Relaxed surfaces of AlPt8NiPd4 (Amm2)

Miller indices refer to the conventional cell with roughly a = 3.9 Å, b = 3.9 Å, c = 27.2 Å. A slab's termination, or an adsorbate's site, needn't be the most stable one. Unless it was free, the lattice is the bulk crystal's, which may come from another functional.

A (117) slab (4 Al, 4 Ni, 16 Pd and 32 Pt atoms, net moment 8.3 μB), relaxed in RPBE with the first 28 atoms held:
56
Lattice="5.5908 0 0 1.3685 16.9019 0 0 0 21.2342" pbc="T T F"
Pd 2.803 4.713 5.917
Pd 1.391 7.192 5.927
Pd 4.195 7.211 5.92
Pt 2.8 9.688 5.925
Pt 5.553 9.714 5.905
Pt 1.391 12.061 5.866
Pd 4.177 16.829 5.945
Pt 1.404 2.288 6.01
Pt 4.208 2.288 6.007
Pt 5.597 4.705 5.996
Al 4.183 12.018 6.007
Pt 2.754 14.406 5.968
Pt 5.61 14.404 5.968
Ni 1.381 16.852 6.033
Ni 2.802 1.578 8.215
Pd 1.392 8.836 8.205
Pd 4.188 8.794 8.235
Pt 2.786 11.3 8.169
Pt 5.581 11.288 8.178
Al 1.384 13.653 8.214
Pt 4.179 13.673 8.2
Pt 5.572 16.048 8.229
Pt 2.777 16.057 8.222
Pd 5.597 1.523 8.255
Pt 1.401 3.908 8.275
Pt 4.196 3.893 8.286
Pd 5.59 6.35 8.256
Pt 2.794 6.355 8.252
Pt 2.786 12.862 10.436
Pt 5.568 12.871 10.44
Pt 1.381 15.232 10.449
Pt 1.413 0.718 10.473
Pt 4.19 0.722 10.469
Pd 2.796 3.107 10.487
Ni 5.593 3.161 10.52
Pt 1.387 5.483 10.536
Pt 4.2 5.494 10.533
Pd 2.786 7.965 10.478
Pt 5.583 7.972 10.506
Pd 1.378 10.395 10.537
Pd 4.187 10.441 10.5
Al 4.174 15.248 10.559
Pt 1.377 2.328 12.728
Pt 4.225 2.323 12.728
Ni 2.794 4.755 12.662
Pt 2.781 14.529 12.739
Pt 5.555 14.519 12.735
Al 1.373 16.873 12.653
Pd 5.583 4.706 12.84
Pt 1.413 7.105 12.772
Pt 4.163 7.101 12.783
Pt 2.801 9.522 12.774
Pd 4.165 12.03 12.824
Pd 1.386 12.071 12.772
Pt 4.172 16.856 12.794
Pd 5.576 9.526 12.863

A (117) slab with H added as an adsorbate (4 Al, 1 H, 4 Ni, 16 Pd and 32 Pt atoms, net moment 7.8 μB), relaxed in RPBE with the first 28 atoms held:
57
Lattice="5.5908 0 0 1.3685 16.9019 0 0 0 21.2342" pbc="T T F"
Pd 2.803 4.713 5.917
Pd 1.391 7.192 5.927
Pd 4.195 7.211 5.92
Pt 2.8 9.688 5.925
Pt 5.553 9.714 5.905
Pt 1.391 12.061 5.866
Pd 4.177 16.829 5.945
Pt 1.404 2.288 6.01
Pt 4.208 2.288 6.007
Pt 5.597 4.705 5.996
Al 4.183 12.018 6.007
Pt 2.754 14.406 5.968
Pt 5.61 14.404 5.968
Ni 1.381 16.852 6.033
Ni 2.802 1.578 8.215
Pd 1.392 8.836 8.205
Pd 4.188 8.794 8.235
Pt 2.786 11.3 8.169
Pt 5.581 11.288 8.178
Al 1.384 13.653 8.214
Pt 4.179 13.673 8.2
Pt 5.572 16.048 8.229
Pt 2.777 16.057 8.222
Pd 5.597 1.523 8.255
Pt 1.401 3.908 8.275
Pt 4.196 3.893 8.286
Pd 5.59 6.35 8.256
Pt 2.794 6.355 8.252
Pt 2.779 12.864 10.436
Pt 5.563 12.865 10.445
Pt 1.379 15.235 10.443
Pt 1.415 0.723 10.474
Pt 4.193 0.729 10.467
Pd 2.796 3.114 10.487
Ni 5.594 3.164 10.52
Pt 1.387 5.49 10.534
Pt 4.199 5.502 10.53
Pd 2.787 7.977 10.489
Pt 5.583 7.978 10.506
Pd 4.185 10.443 10.518
Al 4.173 15.252 10.548
Pd 1.382 10.397 10.552
Pt 1.38 2.333 12.729
Pt 4.227 2.336 12.728
Ni 2.8 4.755 12.662
Pt 5.556 14.535 12.727
Pt 2.783 14.569 12.733
Al 1.378 16.889 12.652
Pd 5.584 4.703 12.84
Pt 1.415 7.104 12.773
Pt 4.165 7.095 12.786
Pt 2.798 9.499 12.845
Pd 1.387 12.102 12.805
Pt 4.192 16.876 12.795
Pd 5.578 9.514 12.871
Pd 4.194 12.075 12.852
H 2.841 11.041 13.629

A (117) slab with H added as an adsorbate (4 Al, 1 H, 4 Ni, 16 Pd and 32 Pt atoms, net moment 7.6 μB), relaxed in RPBE with the first 28 atoms held:
57
Lattice="5.5908 0 0 1.3685 16.9019 0 0 0 21.2342" pbc="T T F"
Pd 5.579 4.738 5.879
Pt 1.409 7.138 5.919
Pt 4.165 7.135 5.91
Pd 5.576 9.565 5.878
Pd 4.164 12.06 5.916
Pt 4.17 16.889 5.933
Pt 1.371 2.367 5.976
Pt 4.225 2.36 5.975
Ni 2.792 4.793 6.035
Pt 2.798 9.565 5.952
Pd 1.384 12.099 5.966
Pt 2.781 14.568 5.993
Pt 5.546 14.556 5.998
Al 0.001 0.007 6.051
Pt 1.4 0.765 8.226
Pt 4.196 0.774 8.233
Pd 2.794 3.142 8.2
Ni 5.59 3.197 8.24
Pt 1.393 5.512 8.169
Pt 4.188 5.527 8.18
Pd 2.787 7.968 8.199
Pt 5.582 7.973 8.203
Pd 1.385 10.412 8.22
Al 4.172 15.271 8.241
Pd 4.18 10.455 8.25
Pt 2.778 12.907 8.277
Pt 5.574 12.919 8.286
Pt 1.376 15.291 8.255
Pd 5.596 1.566 10.442
Pt 1.408 3.95 10.43
Pt 4.188 3.951 10.434
Ni 2.802 1.608 10.529
Pt 2.793 6.384 10.504
Pd 5.592 6.388 10.502
Pd 1.386 8.835 10.51
Pd 4.18 8.808 10.497
Pt 2.774 11.331 10.538
Pt 5.585 11.316 10.523
Pt 4.176 13.718 10.5
Pt 2.78 16.099 10.479
Pt 5.565 16.097 10.478
Al 1.383 13.658 10.565
Pt 1.401 2.302 12.699
Pt 4.206 2.325 12.702
Al 4.18 12.07 12.695
Pt 2.757 14.451 12.748
Pt 5.609 14.453 12.745
Ni 1.382 16.887 12.672
Pd 2.816 4.744 12.838
Pt 5.577 4.723 12.776
Pd 4.188 7.287 12.837
Pt 2.797 9.736 12.791
Pt 5.546 9.768 12.808
Pd 4.177 16.86 12.771
Pd 1.391 7.283 12.861
Pt 1.386 12.107 12.853
H 1.245 5.567 13.627

A (117) slab with OH added as an adsorbate (4 Al, 1 H, 4 Ni, 1 O, 16 Pd and 32 Pt atoms, net moment 8.1 μB), relaxed in RPBE with the first 28 atoms held:
58
Lattice="5.5908 0 0 1.3685 16.9019 0 0 0 21.2342" pbc="T T F"
Pd 5.579 4.738 5.879
Pt 1.409 7.138 5.919
Pt 4.165 7.135 5.91
Pd 5.576 9.565 5.878
Pd 4.164 12.06 5.916
Pt 4.17 16.889 5.933
Pt 1.371 2.367 5.976
Pt 4.225 2.36 5.975
Ni 2.792 4.793 6.035
Pt 2.798 9.565 5.952
Pd 1.384 12.099 5.966
Pt 2.781 14.568 5.993
Pt 5.546 14.556 5.998
Al 0.001 0.007 6.051
Pt 1.4 0.765 8.226
Pt 4.196 0.774 8.233
Pd 2.794 3.142 8.2
Ni 5.59 3.197 8.24
Pt 1.393 5.512 8.169
Pt 4.188 5.527 8.18
Pd 2.787 7.968 8.199
Pt 5.582 7.973 8.203
Pd 1.385 10.412 8.22
Al 4.172 15.271 8.241
Pd 4.18 10.455 8.25
Pt 2.778 12.907 8.277
Pt 5.574 12.919 8.286
Pt 1.376 15.291 8.255
Pd 5.594 1.567 10.446
Pt 1.405 3.948 10.421
Pt 4.185 3.942 10.421
Ni 2.795 1.613 10.531
Pt 2.787 6.38 10.495
Pd 5.586 6.388 10.481
Pd 1.384 8.837 10.487
Pd 4.175 8.804 10.486
Pt 2.79 11.337 10.549
Pt 5.566 11.313 10.523
Al 1.376 13.65 10.538
Pt 4.173 13.701 10.513
Pt 2.78 16.103 10.47
Pt 5.557 16.101 10.468
Ni 0.002 0.01 12.675
Pt 1.392 2.346 12.705
Pt 4.203 2.344 12.708
Pt 5.59 4.748 12.725
Pt 2.729 14.484 12.705
Pt 5.592 14.486 12.711
Pd 2.795 4.758 12.812
Pd 1.38 7.239 12.816
Pd 4.187 7.255 12.822
Pt 2.787 9.731 12.751
Pt 5.548 9.749 12.768
Pt 1.357 12.131 12.785
Pd 4.165 16.885 12.769
Al 4.188 12.013 13.244
O 4.192 12.257 14.979
H 3.375 12.184 15.495

A (117) slab (4 Al, 4 Ni, 16 Pd and 32 Pt atoms, net moment 8 μB), relaxed in RPBE with the first 28 atoms held:
56
Lattice="5.5908 0 0 1.3685 16.9019 0 0 0 21.2342" pbc="T T F"
Pd 5.579 4.738 5.879
Pt 1.409 7.138 5.919
Pt 4.165 7.135 5.91
Pd 5.576 9.565 5.878
Pd 4.164 12.06 5.916
Pt 4.17 16.889 5.933
Pt 1.371 2.367 5.976
Pt 4.225 2.36 5.975
Ni 2.792 4.793 6.035
Pt 2.798 9.565 5.952
Pd 1.384 12.099 5.966
Pt 2.781 14.568 5.993
Pt 5.546 14.556 5.998
Al 0.001 0.007 6.051
Pt 1.4 0.765 8.226
Pt 4.196 0.774 8.233
Pd 2.794 3.142 8.2
Ni 5.59 3.197 8.24
Pt 1.393 5.512 8.169
Pt 4.188 5.527 8.18
Pd 2.787 7.968 8.199
Pt 5.582 7.973 8.203
Pd 1.385 10.412 8.22
Al 4.172 15.271 8.241
Pd 4.18 10.455 8.25
Pt 2.778 12.907 8.277
Pt 5.574 12.919 8.286
Pt 1.376 15.291 8.255
Pd 5.596 1.561 10.447
Pt 1.406 3.944 10.421
Pt 4.186 3.936 10.421
Ni 2.798 1.603 10.533
Pt 2.788 6.378 10.496
Pd 5.586 6.385 10.483
Pd 1.384 8.834 10.504
Pd 4.177 8.803 10.502
Pt 2.773 11.328 10.54
Pt 5.582 11.312 10.525
Pt 4.174 13.715 10.5
Pt 2.779 16.097 10.482
Pt 5.564 16.094 10.48
Al 1.379 13.654 10.564
Pt 1.398 2.329 12.705
Pt 4.208 2.329 12.708
Pt 5.594 4.736 12.723
Al 4.178 12.055 12.692
Pt 2.749 14.448 12.744
Pt 5.6 14.443 12.746
Ni 1.378 16.89 12.674
Pd 2.799 4.744 12.812
Pd 1.384 7.231 12.816
Pd 4.191 7.247 12.832
Pt 2.792 9.721 12.79
Pt 5.547 9.751 12.808
Pd 4.173 16.866 12.774
Pt 1.385 12.098 12.854
